Relaxed surfaces of Sc2SiO5 (P-1)

Miller indices refer to the conventional cell with roughly a = 7.5 Å, b = 8.5 Å, c = 6.1 Å, alpha = 91.3°, beta = 101.0°, gamma = 105.8°. A slab's termination, or an adsorbate's site, needn't be the most stable one. Unless it was free, the lattice is the bulk crystal's, which may come from another functional.

A (010) slab (40 O, 16 Sc and 8 Si atoms), relaxed in r2SCAN:
64
Lattice="6.1427 0 0 -1.4521 7.415 0 0 0 30.3272" pbc="T T F"
O -0.808 4.191 7.511
O 2.543 4.146 7.607
Sc 0.913 5.156 8.002
O 2.033 7.001 8.121
Si 3.974 3.824 8.297
O -0.652 6.891 8.589
Sc 5.174 0.53 8.704
O 3.877 2.192 8.692
Sc 2.238 0.915 8.97
O 0.502 2.001 9.331
O 4.012 4.621 9.77
O 0.626 4.567 9.988
Sc -0.745 6.07 10.502
Si 0.523 3.038 10.589
O 3.582 7.286 10.63
O 0.917 7.345 10.782
O 1.884 2.703 11.452
O 5.362 2.842 11.559
Sc 3.534 3.947 11.6
Si 2.297 7.057 11.613
O 2.28 5.544 12.214
O 5.04 5.495 12.415
O 3.748 0.686 12.87
O 0.427 0.527 13.413
Sc 2.093 1.745 13.505
Sc 5.169 2.116 13.533
O 3.436 3.314 13.563
Si -1.046 6.342 13.809
O 0.716 3.185 14.118
Sc 2.028 4.873 14.158
O 3.803 5.954 14.731
O 0.344 6.087 14.653
O 5.008 1.783 15.596
O 2.325 1.65 15.674
Sc 0.641 2.864 16.169
O 1.953 4.552 16.209
Si 3.715 1.395 16.518
O -0.767 4.423 16.765
Sc 3.642 5.621 16.794
Sc 0.575 5.992 16.822
O 2.242 7.21 16.914
O -1.079 7.051 17.457
O 3.772 2.242 17.912
O 0.388 2.193 18.114
Si 0.372 0.68 18.714
Sc 5.277 3.79 18.727
O 3.45 4.895 18.768
O 0.785 5.034 18.875
O 1.752 0.392 19.545
O 5.23 0.451 19.697
Si 2.146 4.698 19.738
Sc 3.414 1.667 19.825
O 2.043 3.169 20.339
O 4.799 3.116 20.557
O 2.167 5.736 20.996
Sc 0.431 6.822 21.358
O 4.935 5.545 21.636
Sc 3.638 7.207 21.623
O 3.321 0.845 21.739
Si 4.837 3.913 22.031
O 0.636 0.736 22.206
Sc 1.755 2.581 22.325
O 0.126 3.591 22.72
O 3.477 3.546 22.816

A (100) slab (40 O, 16 Sc and 8 Si atoms), relaxed in r2SCAN:
64
Lattice="6.1427 0 0 0.1899 8.4813 0 0 0 27.7549" pbc="T T F"
O 0.981 7.211 7.533
O 4.031 7.569 7.501
O 0.892 2.663 7.736
O 3.895 3.663 7.75
Sc 0.873 0.669 7.937
Sc 3.92 5.655 7.993
Si 3.92 0.038 8.794
O 5.222 1.011 8.781
O 5.721 5.28 8.794
Si 0.872 6.258 8.82
O 2.615 1.011 8.885
Sc 5.465 3.15 8.918
O 2.184 5.297 8.946
Sc 2.397 3.153 9.021
O 4.101 7.52 10.114
O 0.848 7.228 10.152
O 0.8 2.847 10.422
O 4.002 3.458 10.46
Sc 2.488 7.317 11.431
Sc 5.553 7.381 11.742
O 2.065 0.989 11.802
O 5.538 0.999 11.847
Si 0.735 1.947 11.775
Si 4.08 4.309 11.857
O 2.715 5.228 11.922
O 5.396 5.295 11.946
O 1.078 7.1 12.932
O 3.847 7.69 12.913
Sc 3.739 1.269 12.987
O 0.761 2.975 13.058
O 4.138 3.247 13.103
Sc 1.031 5.034 13.164
Sc 2.397 7.581 14.591
O 5.243 0.887 14.652
O 2.477 1.159 14.697
Sc 5.643 2.865 14.768
O 5.724 4.926 14.842
O 2.35 5.515 14.822
O 4.175 7.32 15.809
O 0.713 7.387 15.833
O 3.843 3.135 15.908
Si 5.491 8.306 15.898
Si 2.503 2.188 15.98
O 1.173 3.146 15.952
Sc 4.018 5.234 16.013
Sc 0.941 5.299 16.324
O 5.38 0.676 17.294
O 2.438 1.288 17.333
O 5.47 5.095 17.641
O 2.58 5.388 17.602
Sc 0.841 0.981 18.734
Sc 3.916 0.984 18.837
O 1.244 7.318 18.809
O 0.624 3.123 18.87
Si 2.556 6.357 18.935
O 4.159 3.123 18.974
Si 5.461 4.097 18.961
O 3.85 7.335 18.961
Sc 2.366 3.465 19.818
Sc 5.651 6.96 19.762
O 5.486 0.472 20.005
O 2.346 1.471 20.019
O 2.448 5.404 20.222
O 5.54 5.047 20.254

A (101) slab (60 O, 24 Sc and 12 Si atoms), relaxed in r2SCAN:
96
Lattice="8.4834 0 0 1.8966 10.4434 0 0 0 27.0851" pbc="T T F"
O 2.415 8.943 7.646
O 3.63 5.328 7.867
O 1.002 2.396 8.147
Sc 9.058 8.937 8.218
O 5.365 2.414 8.271
Sc 2.879 7.008 8.337
Sc 0.943 0.517 8.357
O 7.3 0.525 8.494
Sc 5.119 4.335 8.511
O 9.144 6.877 8.45
O 4.861 7.717 8.542
O 2.961 0.093 8.568
O 7.103 9.097 8.619
O 6.753 5.485 8.789
Si 5.526 9.124 8.89
Si 6.31 1.577 9.253
Si 8.09 6.116 9.455
Sc 0.861 3.022 9.928
O 7.21 2.608 10.174
O 5.351 0.766 10.338
O 9.001 5.051 10.308
O 9.554 8.917 10.339
O 1.201 0.947 10.392
Sc 5.314 6.744 10.4
O 3.1 7.188 10.424
O 7.369 7.162 10.521
Sc 3.272 0.988 10.558
O 3.01 2.976 10.643
O 4.785 4.814 10.562
O 5.464 9.113 10.608
Sc 7.614 9.201 10.854
Si 2.086 8.072 11.326
Si 3.895 3.939 11.629
O 9.005 2.963 12.143
Sc 6.959 2.918 12.185
O 9.629 7.181 12.342
O 2.902 9.138 12.26
Sc 0.756 0.855 12.408
Sc 9.296 4.992 12.402
O 5.316 6.992 12.469
O 2.839 0.645 12.593
O 7.135 0.818 12.641
O 4.964 3.134 12.566
O 2.892 4.813 12.567
O 7.17 5.005 12.589
Sc 4.923 9.02 12.75
O 7.063 9.478 12.777
Si 6.235 6.029 13.427
Si 6.114 0.037 13.658
O 7.182 7.031 14.308
Sc 9.322 7.489 14.335
O 5.214 5.248 14.444
O 5.178 1.06 14.496
O 0.973 1.252 14.518
O 7.385 2.931 14.52
O 1.026 5.421 14.492
O 8.929 9.517 14.616
Sc 3.053 1.074 14.683
Sc 3.109 5.211 14.677
O 4.617 9.328 14.743
O 2.86 7.371 14.825
O 3.344 3.103 14.942
Sc 5.39 3.147 14.9
Si 8.454 2.127 15.456
Si 3.676 8.437 15.76
Sc 6.632 7.308 16.231
O 0.855 3.09 16.442
O 7.563 1.252 16.523
Sc 9.076 5.078 16.527
O 8.781 7.396 16.477
O 6.876 9.347 16.565
O 2.664 5.119 16.693
O 6.998 5.299 16.747
O 4.691 7.592 16.746
O 2.662 9.321 16.661
Sc 8.931 9.765 16.685
O 3.348 1.014 16.777
O 5.139 3.457 16.911
Sc 3.004 3.044 17.157
Si 6.156 10.393 17.63
Si 6.039 4.489 17.832
Si 8.719 7.385 18.195
O 5.596 0.581 18.296
O 9.388 5.972 18.517
O 7.142 7.412 18.466
O 9.385 8.792 18.543
Sc 7.23 1.731 18.574
O 5.049 5.541 18.591
O 5.102 9.632 18.635
Sc 2.922 5.548 18.728
Sc 2.883 9.501 18.748
O 6.983 3.652 18.814
O 2.863 3.669 18.938
Sc 5.187 7.572 18.867
O 0.236 0.738 19.219
O 3.346 7.566 19.44

A (011) slab (60 O, 24 Sc and 12 Si atoms), relaxed in r2SCAN with the first 48 atoms held:
96
Lattice="7.5558 0 0 -1.1033 10.527 0 0 0 29.9206" pbc="T T F"
O 5.029 5.059 11.724
Sc 1.319 6.646 11.839
O 5.915 8.114 11.888
O 6.442 2.788 12.025
O 5.58 0.102 12.114
Sc 3.212 4.025 12.076
O -0.028 5.235 12.511
Sc 2.673 9.485 12.601
O 0.655 0.543 12.746
Sc 4.406 6.821 12.655
O 2.603 5.677 13.142
Sc 4.971 1.753 13.18
O 1.741 2.991 13.232
O 1.164 8.191 13.368
Sc 5.76 9.66 13.418
O 3.154 0.72 13.532
Si 1.678 1.423 13.678
O 4.091 8.483 13.859
O 4.396 3.534 13.966
Sc 1.077 4.724 14.247
O 5.135 6.033 14.536
O 5.855 0.649 14.701
Si 0.653 8.016 14.921
O 6.652 8.559 14.931
O 6.803 3.927 14.989
Si 5.247 4.471 15
O 1.148 1.31 15.22
O 0.765 6.454 15.384
Sc 4.822 7.763 15.673
O 1.503 8.952 15.954
O 1.808 4.003 16.062
Si 5.324 0.537 16.243
O 3.849 1.24 16.388
Sc 0.139 2.827 16.503
O 4.735 4.295 16.552
Sc 2.031 0.207 16.741
O 4.158 9.496 16.689
O 3.296 6.81 16.778
O 6.348 1.416 17.175
Sc 3.226 3.002 17.319
Sc 1.493 5.666 17.266
O 5.927 7.251 17.41
O 1.422 1.858 17.806
Sc 2.687 8.461 17.844
O -0.543 9.699 17.896
O -0.016 4.373 18.033
Sc 4.58 5.841 18.082
O 0.87 7.428 18.196
O 6.345 3.886 7.555
O 1.652 4.44 8.1
Sc 4.866 2.708 8.404
O 3.409 1.404 8.641
Sc 5.889 5.527 8.645
O 2.695 6.888 8.595
Sc 0.305 3.168 8.754
O 4.139 4.625 8.859
Si 2.636 5.322 9
O 6.336 1.859 9.26
O 5.713 7.348 9.3
Sc 2.269 8.482 9.651
O 6.427 9.843 9.947
O 6.963 4.546 10.056
Si 2.868 1.304 10.171
O 1.336 1.896 10.153
O 0.51 7.778 10.314
Si 6.475 8.311 10.345
O 2.254 5.165 10.598
O 1.962 10.272 10.671
Sc 7.127 0.988 10.893
O 3.751 2.276 11.179
O 3.01 7.837 11.369
Si 6.496 4.346 11.622
Si -0.597 8.14 18.299
O 2.89 4.65 18.552
O 2.149 10.21 18.742
Sc 7.431 0.972 19.028
O 3.938 2.215 19.25
O 3.645 7.322 19.323
Si 6.98 4.175 19.576
O 5.389 4.709 19.607
Si 4.135 0.656 19.749
O 5.667 0.064 19.768
O 6.493 7.941 19.864
O 7.029 2.644 19.974
Sc 3.63 4.005 20.27
O 0.187 5.138 20.62
O 0.666 0.1 20.661
Si 3.264 7.164 20.92
O 1.761 7.862 21.062
Sc 5.594 9.319 21.167
O 3.594 0.556 21.279
O 3.205 5.598 21.326
Sc 0.011 6.96 21.276
Sc 1.033 9.779 21.516
O 4.247 8.046 21.821
O -0.446 8.6 22.366
